Relaxed structures: HfMn4As2

Films of HfMn4As2 with (100) faces were cut to different thicknesses. Each has the bulk's composition, and bare surfaces. Indices refer to the conventional cell of the ordered crystal (P42/mnm). The in-plane lattice was held at the bulk's, and all atoms relaxed.

The (100) surface of HfMn4As2 (P42/mnm), 3.5 Å film, spin-polarized, relaxed in PBEsol (doubtful):
7
Lattice="6.9377 0 0 0 3.7409 0 0 0 15.9695" pbc="T T F"
As 4.737 0 6.5
Mn 6.144 1.87 7.14
Mn 1.028 0 7.201
Hf 3.469 1.87 7.985
Mn 5.91 0 8.769
Mn 0.794 1.87 8.83
As 2.2 0 9.47

The (100) surface of HfMn4As2 (P42/mnm), 6.9 Å film, spin-polarized, relaxed in PBEsol (doubtful):
14
Lattice="6.9377 0 0 0 3.7409 0 0 0 19.4383" pbc="T T F"
As 4.439 0 6.446
Mn 6.122 1.87 6.893
Mn 1.308 0 7.278
Hf 3.544 1.87 8.206
Mn 5.976 0 8.382
Mn 0.765 1.87 8.807
As 2.127 0 9.574
As 5.596 1.87 9.864
Mn 4.234 0 10.631
Mn 2.507 1.87 11.057
Hf 0.075 0 11.232
Mn 4.777 1.87 12.16
Mn 2.654 0 12.546
As 0.971 1.87 12.992
